Relaxed crystal structures

Ba2SmTaO6 (C2/m), relaxed in r2SCAN:
{"group": "C2/m", "cell": {"a": 10.436, "b": 6.031, "c": 6.069, "beta": 125.34}, "sites": [["Ba", "4i", 0.2492, 0, 0.746], ["Sm", "2a", 0, 0, 0], ["Ta", "2d", 0, 0.5, 0.5], ["O", "4i", 0.2686, 0, 0.2141], ["O", "8j", 0.0288, 0.2666, 0.2983]]}

Pb2Sm2O7 (Fd-3m), relaxed in r2SCAN:
{"group": "Fd-3m", "origin": 2, "cell": {"a": 10.798}, "sites": [["Sm", "16d", 0.5, 0.5, 0.5], ["Pb", "16c", 0, 0, 0], ["O", "48f", 0.3443, 0.125, 0.125], ["O", "8b", 0.375, 0.375, 0.375]]}

SmAgTiO4 (P-421m), relaxed in r2SCAN:
{"group": "P-42_1m", "cell": {"a": 5.201, "c": 13.291}, "sites": [["Ag", "4e", 0.2531, 0.7531, 0.5743], ["Sm", "4e", 0.2584, 0.7584, 0.8954], ["Ti", "4e", 0.2535, 0.7535, 0.2657], ["O", "4d", 0, 0, 0.2248], ["O", "2c", 0, 0.5, 0.2356], ["O", "2c", 0, 0.5, 0.7833], ["O", "4e", 0.2255, 0.7255, 0.0665], ["O", "4e", 0.2666, 0.7666, 0.3993]]}

Sm3Ga5SiO14 (P3), relaxed in r2SCAN:
{"group": "P3", "cell": {"a": 8.011, "c": 5.02}, "sites": [["Sm", "3d", 0.4196, 0.0004, 0], ["Ga", "1a", 0, 0, 0.022], ["Ga", "3d", 0.7666, 0.0001, 0.5055], ["Si", "1b", "1/3", "2/3", 0.5669], ["Ga", "1c", "2/3", "1/3", 0.4922], ["O", "1b", "1/3", "2/3", 0.2453], ["O", "1c", "2/3", "1/3", 0.8546], ["O", "3d", 0.4733, 0.3611, 0.3421], ["O", "3d", 0.2834, 0.4634, 0.7133], ["O", "3d", 0.2336, 0.1061, 0.8051], ["O", "3d", 0.0445, 0.2132, 0.2797]]}

Sm3Ga5TiO14 (P3), relaxed in r2SCAN:
{"group": "P3", "cell": {"a": 8.062, "c": 5.058}, "sites": [["Sm", "3d", 0.419, -0.0086, 0], ["Ti", "1a", 0, 0, 0.0135], ["Ga", "3d", 0.7582, -0.0043, 0.5121], ["Ga", "1b", "1/3", "2/3", 0.5464], ["Ga", "1c", "2/3", "1/3", 0.4835], ["O", "1b", "1/3", "2/3", 0.1925], ["O", "1c", "2/3", "1/3", 0.8424], ["O", "3d", 0.468, 0.3496, 0.3296], ["O", "3d", 0.2904, 0.4507, 0.7301], ["O", "3d", 0.2224, 0.0837, 0.7871], ["O", "3d", 0.0594, 0.2165, 0.2618]]}

Sm3Ga5SnO14 (P3), relaxed in r2SCAN:
{"group": "P3", "cell": {"a": 8.111, "c": 5.116}, "sites": [["Sm", "3d", 0.4235, -0.0089, 0], ["Sn", "1a", 0, 0, 0.015], ["Ga", "3d", 0.7515, -0.0063, 0.5151], ["Ga", "1b", "1/3", "2/3", 0.5466], ["Ga", "1c", "2/3", "1/3", 0.4875], ["O", "1b", "1/3", "2/3", 0.1962], ["O", "1c", "2/3", "1/3", 0.8434], ["O", "3d", 0.4716, 0.3541, 0.3338], ["O", "3d", 0.2921, 0.4535, 0.7325], ["O", "3d", 0.2321, 0.0864, 0.7747], ["O", "3d", 0.0708, 0.2276, 0.2609]]}

Sm3Ga5HfO14 (P3), relaxed in r2SCAN:
{"group": "P3", "cell": {"a": 8.125, "c": 5.113}, "sites": [["Sm", "3d", 0.4225, -0.0075, 0], ["Hf", "1a", 0, 0, 0.0109], ["Ga", "3d", 0.7504, -0.0053, 0.5117], ["Ga", "1b", "1/3", "2/3", 0.545], ["Ga", "1c", "2/3", "1/3", 0.4823], ["O", "1b", "1/3", "2/3", 0.1941], ["O", "1c", "2/3", "1/3", 0.8375], ["O", "3d", 0.4691, 0.3469, 0.3234], ["O", "3d", 0.2977, 0.4548, 0.7291], ["O", "3d", 0.2325, 0.0836, 0.7677], ["O", "3d", 0.0721, 0.2297, 0.2585]]}

PbSm3Ga5O14 (P3), relaxed in r2SCAN:
{"group": "P3", "cell": {"a": 8.14, "c": 5.166}, "sites": [["Sm", "3d", 0.426, -0.0081, 0], ["Pb", "1a", 0, 0, 0.0113], ["Ga", "3d", 0.7479, -0.0059, 0.5125], ["Ga", "1b", "1/3", "2/3", 0.5453], ["Ga", "1c", "2/3", "1/3", 0.4852], ["O", "1b", "1/3", "2/3", 0.1972], ["O", "1c", "2/3", "1/3", 0.8378], ["O", "3d", 0.4718, 0.3515, 0.3274], ["O", "3d", 0.2972, 0.4555, 0.7303], ["O", "3d", 0.2412, 0.0874, 0.7616], ["O", "3d", 0.0739, 0.2367, 0.2663]]}

Sm3Ga5HfO14 (P1), relaxed in r2SCAN:
{"group": "P1", "cell": {"a": 8.078, "b": 8.104, "c": 5.163, "alpha": 88.35, "beta": 90.26, "gamma": 119.88}, "sites": [["Sm", "1a", 0.419, 0.991, 0], ["Sm", "1a", 0.0151, 0.4302, 0.0141], ["Sm", "1a", 0.5793, 0.5822, -0.0147], ["Ga", "1a", 0.0101, -0.0004, 0.0091], ["Hf", "1a", 0.7845, -0.0004, 0.5105], ["Ga", "1a", 0.0068, 0.7584, 0.4983], ["Ga", "1a", 0.247, 0.2538, 0.5263], ["Ga", "1a", 0.3276, 0.6675, 0.5477], ["Ga", "1a", 0.6641, 0.3383, 0.4833], ["O", "1a", 0.3293, 0.6657, 0.1999], ["O", "1a", 0.6708, 0.3451, 0.8357], ["O", "1a", 0.4695, 0.362, 0.3304], ["O", "1a", 0.6434, 0.122, 0.3368], ["O", "1a", 0.8796, 0.5312, 0.3221], ["O", "1a", 0.2951, 0.4568, 0.7383], ["O", "1a", 0.5402, 0.8413, 0.7264], ["O", "1a", 0.1506, 0.7024, 0.7292], ["O", "1a", 0.2323, 0.0881, 0.7829], ["O", "1a", 0.919, 0.1496, 0.8214], ["O", "1a", 0.8566, 0.8011, 0.7228], ["O", "1a", 0.0482, 0.2067, 0.3067], ["O", "1a", 0.7786, 0.8403, 0.2149], ["O", "1a", 0.156, 0.9315, 0.2458]]}

Sm3Ga5HfO14 (P1), relaxed in r2SCAN:
{"group": "P1", "cell": {"a": 7.859, "b": 8.127, "c": 5.148, "alpha": 88.65, "beta": 91.81, "gamma": 119.98}, "sites": [["Hf", "1a", 0.43, 0.992, 0], ["Sm", "1a", 0.0212, 0.453, -0.0139], ["Sm", "1a", 0.5699, 0.5783, 0.0424], ["Sm", "1a", 0.0145, 0.0025, 0.0151], ["Ga", "1a", 0.7693, 1.0099, 0.5145], ["Ga", "1a", 0.0014, 0.7543, 0.5144], ["Ga", "1a", 0.2448, 0.2736, 0.5402], ["Ga", "1a", 0.3672, 0.7076, 0.5536], ["Ga", "1a", 0.6722, 0.3168, 0.506], ["O", "1a", 0.3846, 0.7122, 0.2056], ["O", "1a", 0.6779, 0.2696, 0.8551], ["O", "1a", 0.4869, 0.3646, 0.3668], ["O", "1a", 0.6398, 0.1052, 0.3147], ["O", "1a", 0.907, 0.5129, 0.3733], ["O", "1a", 0.3229, 0.4925, 0.7359], ["O", "1a", 0.5843, 0.8801, 0.7728], ["O", "1a", 0.2026, 0.7525, 0.7486], ["O", "1a", 0.292, 0.1139, 0.7838], ["O", "1a", 0.9782, 0.1859, 0.7031], ["O", "1a", 0.8522, 0.7033, 0.8207], ["O", "1a", 0.1116, 0.2751, 0.2327], ["O", "1a", 0.8073, 0.8314, 0.3466], ["O", "1a", 0.2038, 0.9199, 0.2627]]}
